Relaxed structures: P21/m Nb2Se3(10-1) on Pnma Co2Si(001)

3 cells of Nb2Se3(10-1) on 6 of Co2Si(001), with [010] along [2-10]; the film is strained by +4.2% and −2.0% in the plane and −0.6% along its normal. The learned potential PET-MAD placed the film on the substrate, for up to three pairs of terminations. DFT then relaxed up to 6 Å on each side of the interface, with the rest of the substrate held and the rest of the film rigid, and the same atoms of each slab alone.

The interface (96 Co, 24 Nb, 36 Se and 48 Si atoms), relaxed in r2SCAN+rVV10:
204
Lattice="3.6593 9.5954 0 -10.9778 0 0 0 0 38.4" pbc="T T F"
Co -10.064 1.403 7.272
Co -6.404 1.403 7.272
Co -2.745 1.403 7.272
Co -6.404 6.2 7.272
Co -2.745 6.2 7.272
Co 0.914 6.2 7.272
Si -6.407 3.732 7.425
Si -2.747 3.732 7.425
Si 0.912 3.732 7.425
Si -6.407 8.529 7.425
Si -2.747 8.529 7.425
Si 0.912 8.529 7.425
Co -8.235 0.183 8.188
Co -4.576 0.183 8.188
Co -0.917 0.183 8.188
Co -8.235 4.981 8.188
Co -4.576 4.981 8.188
Co -0.917 4.981 8.188
Co -8.236 2.614 8.543
Co -4.577 2.614 8.543
Co -0.918 2.614 8.543
Co -4.577 7.412 8.543
Co -0.918 7.412 8.543
Co 2.741 7.412 8.543
Si -10.064 1.503 9.457
Si -6.405 1.503 9.457
Si -2.746 1.503 9.457
Si -6.405 6.301 9.457
Si -2.746 6.301 9.457
Si 0.913 6.301 9.457
Co -6.405 3.973 9.719
Co -2.745 3.973 9.719
Co 0.914 3.973 9.719
Co -6.405 8.771 9.719
Co -2.745 8.771 9.719
Co 0.914 8.771 9.719
Co -8.235 0.811 10.559
Co -4.576 0.811 10.559
Co -0.917 0.811 10.559
Co -8.235 5.609 10.559
Co -4.576 5.609 10.559
Co -0.917 5.609 10.559
Si -8.233 3.324 10.841
Si -4.574 3.324 10.841
Si -0.915 3.324 10.841
Si -4.574 8.122 10.841
Si -0.915 8.122 10.841
Si 2.745 8.122 10.841
Co -10.063 2.221 11.658
Co -6.404 2.221 11.658
Co -2.744 2.221 11.658
Co -6.404 7.018 11.658
Co -2.744 7.018 11.658
Co 0.915 7.018 11.658
Co -6.404 4.617 12.09
Co -2.745 4.617 12.09
Co 0.914 4.617 12.09
Co -6.404 9.415 12.09
Co -2.745 9.415 12.09
Co 0.915 9.415 12.09
Si -8.233 0.953 12.857
Si -4.574 0.953 12.857
Si -0.915 0.953 12.857
Si -8.233 5.751 12.857
Si -4.574 5.751 12.857
Si -0.915 5.751 12.857
Co -8.233 3.225 13.142
Co -4.574 3.225 13.142
Co -0.915 3.225 13.142
Co -4.574 8.023 13.142
Co -0.915 8.023 13.142
Co 2.744 8.023 13.142
Co -10.063 1.573 14.048
Co -6.404 1.573 14.048
Co -2.744 1.573 14.048
Co -6.404 6.37 14.048
Co -2.744 6.37 14.048
Co 0.915 6.37 14.048
Si -6.404 3.844 14.334
Si -2.744 3.844 14.334
Si 0.915 3.844 14.334
Si -6.404 8.642 14.334
Si -2.744 8.642 14.334
Si 0.915 8.642 14.334
Co -8.236 0.201 15.128
Co -4.575 0.196 15.118
Co -0.913 0.202 15.124
Co -8.233 4.996 15.108
Co -4.574 4.992 15.106
Co -0.917 4.994 15.102
Co -8.239 2.598 15.568
Co -4.57 2.594 15.559
Co -0.907 2.601 15.568
Co -4.58 7.41 15.56
Co -0.92 7.405 15.56
Co 2.744 7.411 15.562
Si -6.412 6.267 16.347
Si -2.744 6.266 16.335
Si 0.901 6.268 16.334
Si -10.061 1.466 16.375
Si -6.408 1.454 16.364
Si -2.734 1.474 16.37
Co -6.41 3.962 16.622
Co -2.724 3.965 16.639
Co 0.903 3.972 16.624
Co 0.92 8.776 16.644
Co -6.409 8.771 16.663
Co -2.76 8.77 16.652
Co -4.57 5.625 17.444
Co -8.247 0.828 17.534
Co -4.557 0.823 17.498
Co -0.908 0.847 17.513
Co -8.259 5.621 17.458
Co -0.931 5.591 17.462
Si -4.554 3.328 17.814
Si -0.927 8.14 17.845
Si -8.244 3.321 17.855
Si -0.908 3.312 17.917
Si -4.582 8.139 17.889
Si 2.742 8.167 17.902
Co -6.424 6.982 18.645
Co -2.748 6.961 18.645
Co 0.901 6.958 18.617
Co -6.392 2.189 18.673
Co -10.052 2.171 18.797
Co -2.725 2.167 18.754
Co -6.418 4.614 18.919
Co -2.708 4.588 19.035
Co 0.923 4.568 18.951
Co -2.809 9.398 19.082
Co 0.898 9.379 19.075
Co -6.352 9.369 19.161
Si -4.631 5.772 19.642
Si -0.877 0.938 19.738
Si -4.606 1.043 19.72
Si -8.239 5.808 19.683
Si -0.889 5.802 19.679
Si -8.227 1.132 19.792
Co -4.646 3.392 20.059
Co -0.902 7.994 20.125
Co -8.209 3.436 20.184
Co -4.569 7.913 20.209
Co 2.692 8.02 20.244
Co -0.806 3.349 20.289
Se -2.649 7.822 21.636
Se 0.924 8.364 21.633
Se -3.483 4.358 21.784
Se 0.098 4.981 21.94
Se -4.998 1.237 22.11
Se -1.094 1.796 22.063
Se -5.842 6.87 22.171
Se -7.118 3.758 22.268
Nb -7.13 9.088 22.333
Se -8.421 0.517 22.448
Nb -8.285 6.065 22.355
Nb -9.575 2.782 22.601
Nb -0.73 7.077 23.375
Nb -3.078 0.588 23.555
Nb -1.746 3.874 23.563
Nb -3.598 6.257 23.597
Nb -4.73 3.186 23.672
Nb -2.564 9.254 23.737
Nb -6.84 7.261 24.547
Nb -8.082 3.999 24.668
Se 1.722 6.313 24.741
Nb -9.285 0.889 24.817
Se 2.955 9.492 24.797
Se 0.508 3.133 25.014
Se -2.938 2.459 25.309
Se -1.76 5.694 25.285
Se -0.592 8.784 25.285
Se -5.536 5.016 25.361
Se -4.349 8.159 25.41
Se -6.785 1.792 25.45
Se -9.425 0.882 27.68
Se -8.205 4.081 27.68
Se -6.985 7.279 27.68
Se -2.167 0.176 27.823
Se -0.947 3.374 27.823
Se 0.273 6.573 27.823
Se -4.451 2.732 28.023
Se -3.231 5.93 28.023
Se -2.011 9.129 28.023
Nb -6.862 1.808 28.292
Nb -5.642 5.006 28.292
Nb -4.422 8.205 28.292
Nb 0.919 2.869 29.458
Nb 2.139 6.067 29.458
Nb 3.359 9.266 29.458
Nb -2.09 1.966 29.628
Nb -0.871 5.164 29.628
Nb 0.349 8.363 29.628
Nb -5.283 3.075 30.344
Nb -4.064 6.273 30.344
Nb -2.844 9.471 30.344
Se -7.644 2.125 30.789
Se -6.424 5.324 30.789
Se -5.204 8.522 30.789
Se -4.085 0.842 31.154
Se -2.865 4.04 31.154
Se -1.646 7.239 31.154
Se -0.23 1.474 31.297
Se 0.99 4.673 31.297
Se 2.21 7.871 31.297

The strained slab of P21/m Nb2Se3(10-1) alone (24 Nb and 36 Se atoms), relaxed in r2SCAN+rVV10:
60
Lattice="3.6593 9.5954 0 -10.9778 0 0 0 0 23.04" pbc="T T F"
Se -4.69 1.452 6.71
Se -3.506 4.523 6.738
Se -0.952 1.974 6.834
Se 1.498 8.398 6.836
Se 0.251 5.196 6.893
Se -2.373 7.747 6.955
Se -8.355 0.735 7.274
Se -7.175 3.91 7.288
Se -5.969 7.08 7.27
Nb -9.56 2.974 7.706
Nb -8.36 6.141 7.711
Nb -7.061 9.365 7.71
Nb -2.912 0.778 8.423
Nb -0.358 7.368 8.441
Nb -5.874 0.175 8.516
Nb -1.766 3.897 8.485
Nb -4.772 3.294 8.634
Nb -3.777 6.172 8.657
Nb -9.178 1.022 9.762
Nb -7.994 4.246 9.763
Nb -6.736 7.433 9.772
Se -0.602 0.102 10.061
Se 0.59 3.289 10.067
Se -1.714 5.861 10.117
Se 1.818 6.52 10.072
Se -2.93 2.588 10.273
Se -0.475 9.099 10.256
Se -6.64 1.951 10.376
Se -5.454 5.134 10.435
Se -4.25 8.337 10.385
Se -9.322 1.035 12.707
Se -8.102 4.233 12.707
Se -6.883 7.432 12.707
Se -2.064 0.329 12.85
Se -0.844 3.527 12.85
Se 0.376 6.725 12.85
Se -4.348 2.884 13.05
Se -3.128 6.082 13.05
Se -1.908 9.281 13.05
Nb -6.759 1.96 13.318
Nb -5.539 5.159 13.318
Nb -4.319 8.357 13.318
Nb 1.022 3.021 14.484
Nb 2.242 6.22 14.484
Nb 3.461 9.418 14.484
Nb -1.987 2.118 14.655
Nb -0.768 5.317 14.655
Nb 0.452 8.515 14.655
Nb -6.4 0.029 15.371
Nb -5.18 3.227 15.371
Nb -3.961 6.425 15.371
Se -7.541 2.278 15.816
Se -6.321 5.476 15.816
Se -5.101 8.675 15.816
Se -3.982 0.994 16.181
Se -2.762 4.193 16.181
Se -1.543 7.391 16.181
Se -0.127 1.627 16.324
Se 1.093 4.825 16.324
Se 2.313 8.023 16.324
